Relaxed structures from a DFT study of Co at the Σ9 (111)/(-1-15)[1-10] asymmetric tilt grain boundary in fcc Cu

They can include metastable forms and reference structures, such as a clean host or a free molecule. Learned potentials proposed many of the starting structures, and made any amorphous part.

A periodic cell (CoCu215, net moment 1.9 μB), relaxed in r2SCAN with the first 36 atoms held:
216
Lattice="7.5851 0 0 0 13.1378 0 0 6.1468 25.0538" pbc="T T T"
Cu 1.896 10.55 0.314
Cu 4.425 10.55 0.314
Cu 6.953 10.55 0.314
Cu 0.632 3.901 0.611
Cu 3.16 3.901 0.611
Cu 5.689 3.901 0.611
Cu 0.632 8.397 0.719
Cu 3.16 8.397 0.719
Cu 5.689 8.397 0.719
Cu 0.632 12.744 0.746
Cu 3.16 12.744 0.746
Cu 5.689 12.744 0.746
Cu 1.896 1.789 0.836
Cu 4.425 1.789 0.836
Cu 6.953 1.789 0.836
Cu 1.896 6.117 0.781
Cu 4.425 6.117 0.781
Cu 6.953 6.117 0.781
Cu 0.632 15.671 23.063
Cu 3.16 15.671 23.063
Cu 5.689 15.671 23.063
Cu 1.896 9.427 23.231
Cu 4.425 9.427 23.231
Cu 6.953 9.427 23.231
Cu 0.632 18.055 23.549
Cu 3.16 18.055 23.549
Cu 5.689 18.055 23.549
Cu 0.632 11.553 23.761
Cu 3.16 11.553 23.761
Cu 5.689 11.553 23.761
Cu 0.632 7.413 23.896
Cu 3.16 7.413 23.896
Cu 5.689 7.413 23.896
Cu 1.896 13.727 23.872
Cu 4.425 13.727 23.872
Cu 6.953 13.727 23.872
Cu 0.636 9.897 2.624
Cu 3.164 9.897 2.624
Cu 5.693 9.898 2.623
Cu 1.899 12.028 2.743
Cu 4.427 12.028 2.743
Cu 6.956 12.029 2.744
Cu 0.635 1.08 2.835
Cu 3.163 1.081 2.836
Cu 5.692 1.08 2.836
Cu 1.901 3.292 2.791
Cu 4.43 3.292 2.791
Cu 6.958 3.292 2.792
Cu 0.636 5.441 2.808
Cu 3.164 5.441 2.808
Cu 5.693 5.441 2.809
Cu 1.9 7.663 2.762
Cu 4.429 7.663 2.762
Cu 6.957 7.663 2.762
Cu 1.905 9.147 4.747
Cu 4.435 9.148 4.745
Cu 6.961 9.148 4.747
Cu 0.642 6.934 4.819
Cu 3.171 6.934 4.82
Cu 5.698 6.935 4.822
Cu 0.639 11.314 4.785
Cu 3.168 11.313 4.785
Cu 5.696 11.314 4.785
Cu 1.903 13.501 4.845
Cu 4.431 13.502 4.845
Cu 6.96 13.502 4.846
Cu 0.641 2.559 4.868
Cu 3.169 2.56 4.87
Cu 5.697 2.56 4.87
Cu 1.905 4.734 4.884
Cu 4.433 4.735 4.887
Cu 6.961 4.735 4.887
Cu 0.641 8.411 6.829
Cu 3.174 8.411 6.827
Cu 5.698 8.41 6.836
Cu 1.903 10.585 6.847
Cu 4.433 10.586 6.847
Cu 6.96 10.586 6.848
Cu 1.906 1.831 6.929
Cu 4.434 1.833 6.93
Cu 6.962 1.833 6.931
Cu 1.909 6.21 6.893
Cu 4.437 6.211 6.901
Cu 6.965 6.211 6.899
Cu 0.64 12.784 6.863
Cu 3.168 12.783 6.862
Cu 5.697 12.785 6.863
Cu 0.642 3.997 6.97
Cu 3.17 4 6.974
Cu 5.698 3.999 6.975
Cu 1.909 7.707 8.897
Cu 4.433 7.706 8.915
Cu 6.967 7.705 8.912
Cu 0.638 9.851 8.932
Cu 3.169 9.853 8.926
Cu 5.698 9.852 8.933
Cu 1.907 12.068 8.871
Cu 4.435 12.069 8.871
Cu 6.963 12.07 8.871
Cu 0.66 5.482 8.954
Cu 3.179 5.486 8.96
Cu 5.712 5.487 8.962
Cu 0.645 14.255 8.969
Cu 3.175 14.253 8.969
Cu 5.702 14.258 8.97
Cu 1.913 3.242 9.092
Cu 4.439 3.249 9.097
Cu 6.969 3.249 9.099
Co 0.606 7.025 10.947
Cu 3.152 7.036 10.943
Cu 5.692 7.046 10.944
Cu 0.646 11.368 10.867
Cu 3.171 11.362 10.867
Cu 5.698 11.373 10.866
Cu 1.918 4.734 10.999
Cu 4.445 4.753 10.999
Cu 6.978 4.751 11.002
Cu 1.912 13.546 10.968
Cu 4.439 13.547 10.968
Cu 6.967 13.547 10.968
Cu 1.895 9.244 11.112
Cu 4.428 9.258 11.123
Cu 6.955 9.274 11.141
Cu 0.65 15.73 11.416
Cu 3.182 15.733 11.416
Cu 5.708 15.74 11.418
Cu 0.652 5.563 12.907
Cu 3.174 5.561 12.898
Cu 5.705 5.567 12.898
Cu 1.909 11.868 12.861
Cu 4.436 11.866 12.86
Cu 6.965 11.865 12.86
Cu 1.911 7.742 13.032
Cu 4.433 7.742 13.02
Cu 6.964 7.749 13.027
Cu 1.92 14.363 13.225
Cu 4.448 14.362 13.225
Cu 6.975 14.362 13.225
Cu 0.647 9.87 13.583
Cu 3.172 9.868 13.577
Cu 5.699 9.872 13.585
Cu 1.911 3.612 13.717
Cu 4.441 3.615 13.713
Cu 6.968 3.613 13.713
Cu 0.647 12.739 14.719
Cu 3.176 12.739 14.72
Cu 5.703 12.738 14.72
Cu 1.91 6.112 14.885
Cu 4.434 6.111 14.876
Cu 6.963 6.114 14.878
Cu 1.912 8.51 15.341
Cu 4.44 8.508 15.333
Cu 6.968 8.511 15.339
Cu 0.648 15.132 15.268
Cu 3.178 15.133 15.268
Cu 5.706 15.133 15.268
Cu 1.907 10.899 15.774
Cu 4.435 10.898 15.776
Cu 6.963 10.899 15.775
Cu 0.64 4.328 15.94
Cu 3.17 4.327 15.944
Cu 5.698 4.329 15.941
Cu 1.909 13.432 16.713
Cu 4.437 13.431 16.714
Cu 6.966 13.431 16.713
Cu 0.642 6.883 16.84
Cu 3.173 6.883 16.841
Cu 5.7 6.882 16.837
Cu 0.641 9.283 17.366
Cu 3.171 9.282 17.366
Cu 5.698 9.282 17.365
Cu 1.906 15.828 17.359
Cu 4.436 15.828 17.359
Cu 6.963 15.828 17.359
Cu 0.639 11.658 17.904
Cu 3.167 11.658 17.904
Cu 5.696 11.657 17.904
Cu 1.902 5.112 18.01
Cu 4.431 5.112 18.01
Cu 6.959 5.112 18.01
Cu 0.641 14.159 18.761
Cu 3.17 14.159 18.761
Cu 5.699 14.159 18.762
Cu 1.905 7.62 18.886
Cu 4.434 7.62 18.885
Cu 6.962 7.62 18.885
Cu 1.901 9.995 19.428
Cu 4.429 9.995 19.429
Cu 6.957 9.995 19.428
Cu 0.639 16.581 19.411
Cu 3.167 16.581 19.411
Cu 5.695 16.581 19.411
Cu 1.901 12.394 19.945
Cu 4.429 12.394 19.945
Cu 6.957 12.394 19.946
Cu 0.635 5.838 20.055
Cu 3.164 5.838 20.055
Cu 5.692 5.838 20.055
Cu 1.903 14.947 20.829
Cu 4.432 14.946 20.829
Cu 6.96 14.947 20.829
Cu 0.637 8.382 21.023
Cu 3.165 8.381 21.021
Cu 5.694 8.381 21.022
Cu 0.63 10.77 21.456
Cu 3.158 10.77 21.457
Cu 5.687 10.77 21.457
Cu 1.898 17.277 21.504
Cu 4.426 17.276 21.504
Cu 6.954 17.277 21.504
Cu 0.637 13.169 21.9
Cu 3.166 13.169 21.899
Cu 5.694 13.169 21.899
Cu 1.897 6.528 22.045
Cu 4.425 6.528 22.046
Cu 6.954 6.528 22.045

A periodic cell (CoCu215, net moment 1.9 μB), relaxed in r2SCAN with the first 36 atoms held:
216
Lattice="7.5851 0 0 0 13.1378 0 0 6.1468 25.0538" pbc="T T T"
Cu 1.896 10.55 0.314
Cu 4.425 10.55 0.314
Cu 6.953 10.55 0.314
Cu 0.632 3.901 0.611
Cu 3.16 3.901 0.611
Cu 5.689 3.901 0.611
Cu 0.632 8.397 0.719
Cu 3.16 8.397 0.719
Cu 5.689 8.397 0.719
Cu 0.632 12.744 0.746
Cu 3.16 12.744 0.746
Cu 5.689 12.744 0.746
Cu 1.896 1.789 0.836
Cu 4.425 1.789 0.836
Cu 6.953 1.789 0.836
Cu 1.896 6.117 0.781
Cu 4.425 6.117 0.781
Cu 6.953 6.117 0.781
Cu 0.632 15.671 23.063
Cu 3.16 15.671 23.063
Cu 5.689 15.671 23.063
Cu 1.896 9.427 23.231
Cu 4.425 9.427 23.231
Cu 6.953 9.427 23.231
Cu 0.632 18.055 23.549
Cu 3.16 18.055 23.549
Cu 5.689 18.055 23.549
Cu 0.632 11.553 23.761
Cu 3.16 11.553 23.761
Cu 5.689 11.553 23.761
Cu 0.632 7.413 23.896
Cu 3.16 7.413 23.896
Cu 5.689 7.413 23.896
Cu 1.896 13.727 23.872
Cu 4.425 13.727 23.872
Cu 6.953 13.727 23.872
Cu 0.636 9.897 2.624
Cu 3.164 9.897 2.624
Cu 5.693 9.897 2.624
Cu 1.899 12.029 2.743
Cu 4.428 12.029 2.743
Cu 6.956 12.029 2.743
Cu 0.636 1.08 2.836
Cu 3.164 1.08 2.836
Cu 5.692 1.08 2.836
Cu 1.902 3.292 2.791
Cu 4.43 3.292 2.791
Cu 6.959 3.292 2.791
Cu 0.636 5.441 2.808
Cu 3.164 5.442 2.808
Cu 5.693 5.441 2.808
Cu 1.9 7.664 2.762
Cu 4.429 7.664 2.763
Cu 6.957 7.663 2.762
Cu 1.905 9.147 4.749
Cu 4.434 9.147 4.748
Cu 6.962 9.147 4.748
Cu 0.641 6.935 4.821
Cu 3.169 6.935 4.821
Cu 5.698 6.935 4.821
Cu 0.64 11.314 4.784
Cu 3.169 11.314 4.784
Cu 5.697 11.314 4.784
Cu 1.905 13.502 4.846
Cu 4.433 13.502 4.846
Cu 6.961 13.502 4.846
Cu 0.642 2.56 4.869
Cu 3.17 2.56 4.869
Cu 5.698 2.56 4.87
Cu 1.905 4.736 4.886
Cu 4.433 4.735 4.886
Cu 6.962 4.735 4.886
Cu 0.642 8.411 6.835
Cu 3.171 8.411 6.835
Cu 5.699 8.41 6.834
Cu 1.906 10.586 6.846
Cu 4.434 10.586 6.847
Cu 6.962 10.586 6.847
Cu 1.907 1.833 6.931
Cu 4.435 1.833 6.93
Cu 6.964 1.833 6.93
Cu 1.905 6.212 6.899
Cu 4.434 6.211 6.898
Cu 6.962 6.212 6.898
Cu 0.643 12.784 6.864
Cu 3.171 12.784 6.864
Cu 5.699 12.784 6.863
Cu 0.642 3.999 6.972
Cu 3.17 3.999 6.972
Cu 5.698 3.999 6.972
Cu 1.911 7.707 8.912
Cu 4.44 7.705 8.912
Cu 6.968 7.705 8.913
Cu 0.647 9.855 8.928
Cu 3.175 9.855 8.928
Cu 5.703 9.852 8.929
Cu 1.913 12.069 8.873
Cu 4.442 12.07 8.873
Cu 6.968 12.069 8.872
Cu 0.645 5.484 8.957
Cu 3.174 5.483 8.956
Cu 5.703 5.484 8.957
Cu 0.648 14.256 8.97
Cu 3.176 14.256 8.97
Cu 5.704 14.256 8.969
Cu 1.911 3.248 9.099
Cu 4.439 3.247 9.096
Cu 6.968 3.247 9.096
Cu 0.654 7.035 10.942
Cu 3.178 7.035 10.941
Cu 5.708 7.034 10.941
Cu 0.652 11.368 10.868
Cu 3.183 11.368 10.868
Cu 5.71 11.361 10.869
Cu 1.912 4.753 11
Cu 4.44 4.751 10.995
Cu 6.968 4.751 10.995
Cu 1.915 13.548 10.969
Cu 4.444 13.549 10.968
Cu 6.97 13.548 10.968
Cu 1.92 9.261 11.126
Cu 4.446 9.253 11.118
Cu 6.979 9.253 11.119
Cu 0.648 15.739 11.418
Cu 3.178 15.739 11.417
Cu 5.706 15.74 11.419
Cu 0.638 5.56 12.9
Cu 3.172 5.562 12.899
Cu 5.697 5.556 12.899
Cu 1.914 11.868 12.862
Cu 4.444 11.872 12.86
Cu 6.969 11.873 12.86
Co 1.905 7.749 13.034
Cu 4.436 7.741 13.015
Cu 6.958 7.74 13.015
Cu 1.918 14.363 13.225
Cu 4.447 14.364 13.225
Cu 6.973 14.365 13.225
Cu 0.644 9.873 13.575
Cu 3.179 9.874 13.575
Cu 5.705 9.871 13.57
Cu 1.905 3.614 13.714
Cu 4.433 3.612 13.717
Cu 6.961 3.612 13.718
Cu 0.648 12.741 14.721
Cu 3.179 12.741 14.72
Cu 5.706 12.739 14.721
Cu 1.902 6.107 14.88
Cu 4.431 6.114 14.877
Cu 6.958 6.113 14.877
Cu 1.916 8.512 15.339
Cu 4.444 8.509 15.328
Cu 6.972 8.508 15.328
Cu 0.647 15.134 15.269
Cu 3.175 15.134 15.269
Cu 5.703 15.132 15.27
Cu 1.908 10.899 15.77
Cu 4.438 10.898 15.773
Cu 6.964 10.898 15.772
Cu 0.636 4.327 15.945
Cu 3.167 4.328 15.944
Cu 5.694 4.33 15.942
Cu 1.909 13.431 16.713
Cu 4.438 13.432 16.715
Cu 6.966 13.432 16.715
Cu 0.641 6.884 16.836
Cu 3.17 6.884 16.837
Cu 5.698 6.883 16.837
Cu 0.643 9.283 17.364
Cu 3.174 9.283 17.364
Cu 5.701 9.281 17.359
Cu 1.904 15.827 17.36
Cu 4.433 15.828 17.36
Cu 6.96 15.828 17.361
Cu 0.639 11.657 17.902
Cu 3.167 11.657 17.902
Cu 5.696 11.656 17.903
Cu 1.901 5.113 18.009
Cu 4.429 5.114 18.01
Cu 6.958 5.114 18.01
Cu 0.641 14.159 18.762
Cu 3.17 14.159 18.762
Cu 5.698 14.159 18.763
Cu 1.905 7.62 18.883
Cu 4.433 7.621 18.883
Cu 6.962 7.62 18.883
Cu 1.902 9.995 19.428
Cu 4.431 9.995 19.427
Cu 6.958 9.994 19.427
Cu 0.637 16.582 19.411
Cu 3.165 16.582 19.411
Cu 5.694 16.582 19.41
Cu 1.901 12.394 19.945
Cu 4.428 12.393 19.945
Cu 6.958 12.393 19.945
Cu 0.635 5.838 20.055
Cu 3.163 5.838 20.055
Cu 5.692 5.839 20.055
Cu 1.903 14.947 20.829
Cu 4.431 14.947 20.829
Cu 6.959 14.947 20.829
Cu 0.637 8.381 21.02
Cu 3.166 8.381 21.021
Cu 5.694 8.381 21.019
Cu 0.63 10.77 21.456
Cu 3.16 10.77 21.456
Cu 5.687 10.769 21.456
Cu 1.897 17.277 21.504
Cu 4.425 17.277 21.504
Cu 6.954 17.277 21.504
Cu 0.637 13.169 21.899
Cu 3.166 13.169 21.899
Cu 5.694 13.169 21.899
Cu 1.897 6.528 22.045
Cu 4.425 6.528 22.046
Cu 6.954 6.528 22.045

A periodic cell (Cu216), relaxed in r2SCAN with the first 36 atoms held:
216
Lattice="7.5851 0 0 0 13.1378 0 0 6.1468 25.0538" pbc="T T T"
Cu 1.896 10.55 0.314
Cu 4.425 10.55 0.314
Cu 6.953 10.55 0.314
Cu 0.632 3.901 0.611
Cu 3.16 3.901 0.611
Cu 5.689 3.901 0.611
Cu 0.632 8.397 0.719
Cu 3.16 8.397 0.719
Cu 5.689 8.397 0.719
Cu 0.632 12.744 0.746
Cu 3.16 12.744 0.746
Cu 5.689 12.744 0.746
Cu 1.896 1.789 0.836
Cu 4.425 1.789 0.836
Cu 6.953 1.789 0.836
Cu 1.896 6.117 0.781
Cu 4.425 6.117 0.781
Cu 6.953 6.117 0.781
Cu 0.632 15.671 23.063
Cu 3.16 15.671 23.063
Cu 5.689 15.671 23.063
Cu 1.896 9.427 23.231
Cu 4.425 9.427 23.231
Cu 6.953 9.427 23.231
Cu 0.632 18.055 23.549
Cu 3.16 18.055 23.549
Cu 5.689 18.055 23.549
Cu 0.632 11.553 23.761
Cu 3.16 11.553 23.761
Cu 5.689 11.553 23.761
Cu 0.632 7.413 23.896
Cu 3.16 7.413 23.896
Cu 5.689 7.413 23.896
Cu 1.896 13.727 23.872
Cu 4.425 13.727 23.872
Cu 6.953 13.727 23.872
Cu 0.637 9.901 2.624
Cu 3.166 9.901 2.623
Cu 5.694 9.901 2.623
Cu 1.9 12.033 2.745
Cu 4.429 12.032 2.745
Cu 6.957 12.032 2.745
Cu 0.637 1.083 2.837
Cu 3.165 1.083 2.837
Cu 5.694 1.083 2.837
Cu 1.903 3.295 2.791
Cu 4.431 3.295 2.791
Cu 6.96 3.295 2.791
Cu 0.637 5.445 2.808
Cu 3.165 5.445 2.808
Cu 5.693 5.445 2.809
Cu 1.901 7.667 2.762
Cu 4.43 7.667 2.762
Cu 6.958 7.667 2.762
Cu 1.908 9.153 4.748
Cu 4.436 9.153 4.748
Cu 6.964 9.153 4.748
Cu 0.643 6.941 4.82
Cu 3.172 6.941 4.82
Cu 5.7 6.941 4.82
Cu 0.642 11.319 4.787
Cu 3.171 11.32 4.787
Cu 5.699 11.319 4.786
Cu 1.907 13.507 4.849
Cu 4.435 13.506 4.848
Cu 6.963 13.506 4.849
Cu 0.644 2.564 4.871
Cu 3.172 2.564 4.87
Cu 5.701 2.564 4.87
Cu 1.907 4.74 4.884
Cu 4.435 4.741 4.885
Cu 6.964 4.741 4.885
Cu 0.645 8.417 6.834
Cu 3.173 8.417 6.834
Cu 5.702 8.416 6.834
Cu 1.909 10.593 6.849
Cu 4.437 10.592 6.849
Cu 6.966 10.592 6.848
Cu 1.91 1.837 6.933
Cu 4.439 1.837 6.933
Cu 6.967 1.837 6.933
Cu 1.908 6.218 6.896
Cu 4.437 6.218 6.897
Cu 6.965 6.218 6.897
Cu 0.646 12.79 6.869
Cu 3.174 12.79 6.869
Cu 5.703 12.788 6.868
Cu 0.645 4.004 6.969
Cu 3.174 4.004 6.968
Cu 5.702 4.004 6.969
Cu 1.915 7.709 8.912
Cu 4.444 7.709 8.913
Cu 6.972 7.709 8.913
Cu 0.651 9.857 8.928
Cu 3.179 9.857 8.929
Cu 5.707 9.857 8.928
Cu 1.917 12.073 8.878
Cu 4.445 12.072 8.878
Cu 6.974 12.072 8.878
Cu 0.65 5.487 8.953
Cu 3.178 5.487 8.952
Cu 5.706 5.487 8.953
Cu 0.653 14.261 8.977
Cu 3.181 14.26 8.977
Cu 5.709 14.26 8.976
Cu 1.918 3.251 9.091
Cu 4.445 3.251 9.092
Cu 6.974 3.251 9.091
Cu 0.656 7.029 10.938
Cu 3.184 7.028 10.939
Cu 5.712 7.03 10.939
Cu 0.658 11.359 10.875
Cu 3.186 11.359 10.874
Cu 5.715 11.359 10.874
Cu 1.916 4.745 10.989
Cu 4.444 4.748 10.991
Cu 6.972 4.748 10.991
Cu 1.92 13.541 10.975
Cu 4.448 13.542 10.973
Cu 6.976 13.541 10.973
Cu 1.925 9.248 11.119
Cu 4.453 9.248 11.119
Cu 6.982 9.248 11.119
Cu 0.654 15.734 11.419
Cu 3.183 15.735 11.422
Cu 5.711 15.736 11.418
Cu 0.645 5.548 12.893
Cu 3.173 5.548 12.894
Cu 5.701 5.548 12.895
Cu 1.918 11.86 12.869
Cu 4.447 11.86 12.868
Cu 6.975 11.861 12.869
Cu 1.909 7.727 13.014
Cu 4.437 7.727 13.014
Cu 6.966 7.727 13.014
Cu 1.922 14.356 13.23
Cu 4.451 14.357 13.229
Cu 6.979 14.358 13.228
Cu 0.651 9.854 13.562
Cu 3.18 9.854 13.562
Cu 5.708 9.854 13.562
Cu 1.909 3.605 13.72
Cu 4.438 3.605 13.719
Cu 6.966 3.606 13.719
Cu 0.653 12.736 14.726
Cu 3.182 12.736 14.726
Cu 5.71 12.736 14.726
Cu 1.905 6.102 14.871
Cu 4.433 6.102 14.872
Cu 6.962 6.102 14.871
Cu 1.919 8.5 15.324
Cu 4.446 8.5 15.324
Cu 6.975 8.5 15.324
Cu 0.65 15.128 15.272
Cu 3.179 15.128 15.273
Cu 5.708 15.128 15.272
Cu 1.913 10.889 15.765
Cu 4.441 10.889 15.765
Cu 6.97 10.889 15.765
Cu 0.64 4.324 15.946
Cu 3.168 4.323 15.946
Cu 5.697 4.324 15.946
Cu 1.913 13.427 16.718
Cu 4.442 13.427 16.718
Cu 6.97 13.428 16.718
Cu 0.644 6.875 16.831
Cu 3.172 6.876 16.831
Cu 5.701 6.876 16.83
Cu 0.647 9.274 17.356
Cu 3.176 9.274 17.356
Cu 5.704 9.275 17.356
Cu 1.907 15.824 17.363
Cu 4.436 15.824 17.363
Cu 6.964 15.824 17.363
Cu 0.643 11.649 17.899
Cu 3.171 11.649 17.899
Cu 5.7 11.649 17.899
Cu 1.903 5.109 18.011
Cu 4.431 5.11 18.011
Cu 6.96 5.11 18.011
Cu 0.644 14.155 18.765
Cu 3.173 14.155 18.765
Cu 5.701 14.155 18.765
Cu 1.907 7.615 18.878
Cu 4.436 7.615 18.878
Cu 6.964 7.615 18.878
Cu 1.905 9.989 19.423
Cu 4.433 9.989 19.423
Cu 6.961 9.989 19.423
Cu 0.639 16.579 19.413
Cu 3.168 16.579 19.413
Cu 5.696 16.579 19.413
Cu 1.903 12.388 19.943
Cu 4.432 12.388 19.943
Cu 6.96 12.387 19.943
Cu 0.636 5.837 20.055
Cu 3.164 5.837 20.056
Cu 5.693 5.836 20.056
Cu 1.905 14.944 20.831
Cu 4.433 14.945 20.832
Cu 6.962 14.945 20.831
Cu 0.638 8.378 21.016
Cu 3.167 8.377 21.016
Cu 5.695 8.378 21.016
Cu 0.633 10.765 21.454
Cu 3.162 10.765 21.455
Cu 5.69 10.765 21.455
Cu 1.898 17.276 21.504
Cu 4.426 17.276 21.505
Cu 6.955 17.276 21.505
Cu 0.639 13.165 21.898
Cu 3.167 13.165 21.898
Cu 5.696 13.165 21.898
Cu 1.897 6.528 22.046
Cu 4.426 6.528 22.046
Cu 6.954 6.528 22.045

A slab (CoCu215, net moment 1.9 μB), relaxed in r2SCAN with the first 36 atoms held:
216
Lattice="7.5851 0 0 0 13.1378 0 0 0 36.36" pbc="T T F"
Cu 0.634 2.524 16.839
Cu 3.162 2.524 16.839
Cu 5.69 2.524 16.839
Cu 1.898 9.424 17.022
Cu 4.426 9.424 17.022
Cu 6.955 9.424 17.022
Cu 0.634 4.901 17.358
Cu 3.162 4.901 17.358
Cu 5.69 4.901 17.358
Cu 0.634 11.555 17.568
Cu 3.162 11.555 17.568
Cu 5.69 11.555 17.568
Cu 1.898 0.599 17.704
Cu 4.426 0.599 17.704
Cu 6.955 0.599 17.704
Cu 0.634 7.413 17.713
Cu 3.162 7.413 17.713
Cu 5.69 7.413 17.713
Cu 1.898 3.541 19.184
Cu 4.426 3.541 19.184
Cu 6.955 3.541 19.184
Cu 0.634 10.026 19.457
Cu 3.162 10.026 19.457
Cu 5.69 10.026 19.457
Cu 0.634 1.389 19.61
Cu 3.162 1.389 19.61
Cu 5.69 1.389 19.61
Cu 0.634 5.734 19.612
Cu 3.162 5.734 19.612
Cu 5.69 5.734 19.612
Cu 1.898 12.249 19.642
Cu 4.426 12.249 19.642
Cu 6.955 12.249 19.642
Cu 1.898 7.91 19.709
Cu 4.426 7.91 19.709
Cu 6.955 7.91 19.709
Cu 0.65 5.729 6.536
Cu 3.179 5.73 6.536
Cu 5.707 5.73 6.536
Cu 1.919 11.9 6.477
Cu 4.446 11.897 6.494
Cu 6.971 11.9 6.478
Cu 1.911 7.935 6.807
Cu 4.44 7.936 6.807
Cu 6.97 7.935 6.807
Cu 1.918 1.252 7.041
Cu 4.446 1.255 7.045
Cu 6.975 1.252 7.04
Cu 1.913 3.774 7.613
Cu 4.442 3.77 7.61
Cu 6.969 3.774 7.614
Cu 0.653 10.063 7.579
Cu 3.181 10.055 7.574
Cu 5.71 10.055 7.575
Co 0.651 12.692 8.378
Cu 3.181 12.7 8.391
Cu 5.707 12.701 8.393
Cu 1.915 6.165 8.546
Cu 4.443 6.165 8.545
Cu 6.971 6.165 8.546
Cu 0.65 2.048 9.013
Cu 3.177 2.05 9.011
Cu 5.709 2.05 9.011
Cu 1.918 8.556 9.154
Cu 4.446 8.557 9.156
Cu 6.974 8.555 9.154
Cu 1.914 10.964 9.688
Cu 4.441 10.964 9.692
Cu 6.968 10.963 9.688
Cu 0.648 4.418 9.775
Cu 3.177 4.417 9.775
Cu 5.704 4.417 9.775
Cu 1.912 0.308 10.424
Cu 4.44 0.307 10.429
Cu 6.969 0.307 10.425
Cu 0.649 6.887 10.575
Cu 3.177 6.886 10.574
Cu 5.706 6.887 10.574
Cu 1.91 2.715 11.116
Cu 4.438 2.713 11.115
Cu 6.966 2.714 11.116
Cu 0.647 9.298 11.184
Cu 3.175 9.297 11.184
Cu 5.704 9.298 11.184
Cu 0.642 11.708 11.75
Cu 1.908 5.148 11.833
Cu 4.436 5.149 11.834
Cu 6.963 5.148 11.833
Cu 3.17 11.707 11.754
Cu 5.699 11.707 11.754
Cu 0.642 1.032 12.509
Cu 3.17 1.032 12.509
Cu 5.699 1.032 12.509
Cu 1.908 7.621 12.657
Cu 4.436 7.622 12.656
Cu 6.965 7.622 12.657
Cu 0.641 3.452 13.185
Cu 3.17 3.452 13.185
Cu 5.697 3.452 13.185
Cu 1.904 10.012 13.233
Cu 4.432 10.012 13.234
Cu 6.961 10.012 13.233
Cu 1.901 12.433 13.775
Cu 4.43 12.433 13.775
Cu 6.958 12.433 13.775
Cu 0.639 5.855 13.871
Cu 3.168 5.856 13.872
Cu 5.696 5.856 13.872
Cu 1.903 1.811 14.595
Cu 4.432 1.811 14.595
Cu 6.96 1.811 14.595
Cu 0.64 8.385 14.808
Cu 3.168 8.385 14.808
Cu 5.697 8.385 14.808
Cu 1.901 4.141 15.294
Cu 4.429 4.141 15.294
Cu 6.958 4.141 15.294
Cu 0.632 10.786 15.258
Cu 3.161 10.785 15.259
Cu 5.688 10.785 15.259
Cu 0.637 0.059 15.727
Cu 3.166 0.059 15.726
Cu 5.694 0.059 15.726
Cu 1.9 6.534 15.861
Cu 4.429 6.534 15.862
Cu 6.958 6.534 15.862
Cu 0.64 2.891 21.511
Cu 3.168 2.891 21.511
Cu 5.697 2.891 21.511
Cu 1.903 0.658 21.645
Cu 4.432 0.658 21.645
Cu 6.96 0.658 21.645
Cu 1.903 5.021 21.62
Cu 4.432 5.021 21.62
Cu 6.96 5.021 21.62
Cu 1.905 9.425 21.642
Cu 4.433 9.425 21.643
Cu 6.961 9.425 21.642
Cu 0.639 7.205 21.716
Cu 3.167 7.205 21.716
Cu 5.696 7.205 21.716
Cu 0.64 11.578 21.663
Cu 3.168 11.578 21.663
Cu 5.696 11.578 21.662
Cu 1.913 2.143 23.637
Cu 4.441 2.143 23.637
Cu 6.97 2.143 23.637
Cu 0.647 4.309 23.671
Cu 3.176 4.309 23.671
Cu 5.704 4.309 23.671
Cu 1.91 6.488 23.738
Cu 4.439 6.487 23.738
Cu 6.967 6.488 23.738
Cu 0.648 8.693 23.722
Cu 3.176 8.693 23.722
Cu 5.705 8.693 23.722
Cu 1.911 10.877 23.722
Cu 4.44 10.877 23.722
Cu 6.968 10.877 23.722
Cu 0.648 13.072 23.698
Cu 3.176 13.072 23.698
Cu 5.704 13.072 23.698
Cu 0.647 1.405 25.727
Cu 3.175 1.405 25.727
Cu 5.704 1.405 25.727
Cu 1.911 3.587 25.738
Cu 4.439 3.587 25.738
Cu 6.968 3.587 25.738
Cu 0.647 5.765 25.782
Cu 3.175 5.765 25.782
Cu 5.704 5.765 25.782
Cu 1.911 7.96 25.786
Cu 4.44 7.96 25.786
Cu 6.968 7.96 25.786
Cu 0.647 10.152 25.783
Cu 3.175 10.152 25.783
Cu 5.703 10.152 25.783
Cu 1.911 12.347 25.768
Cu 4.439 12.347 25.767
Cu 6.967 12.347 25.768
Cu 1.921 0.68 27.801
Cu 4.449 0.68 27.801
Cu 6.978 0.68 27.801
Cu 0.656 2.864 27.799
Cu 3.184 2.864 27.799
Cu 5.713 2.864 27.799
Cu 1.92 5.046 27.828
Cu 4.449 5.046 27.828
Cu 6.977 5.046 27.828
Cu 0.657 7.237 27.841
Cu 3.185 7.237 27.841
Cu 5.713 7.237 27.841
Cu 1.92 9.429 27.84
Cu 4.448 9.428 27.84
Cu 6.977 9.429 27.84
Cu 0.656 11.622 27.827
Cu 3.185 11.622 27.827
Cu 5.713 11.622 27.827
Cu 1.925 2.137 29.845
Cu 4.453 2.137 29.845
Cu 6.981 2.137 29.845
Cu 0.66 4.319 29.863
Cu 3.188 4.319 29.863
Cu 5.716 4.319 29.863
Cu 1.925 6.509 29.879
Cu 4.453 6.509 29.879
Cu 6.981 6.509 29.879
Cu 0.66 8.702 29.882
Cu 3.188 8.702 29.882
Cu 5.717 8.702 29.882
Cu 1.924 10.897 29.872
Cu 4.453 10.897 29.872
Cu 6.981 10.897 29.872
Cu 0.661 13.09 29.851
Cu 3.189 13.09 29.851
Cu 5.718 13.09 29.851
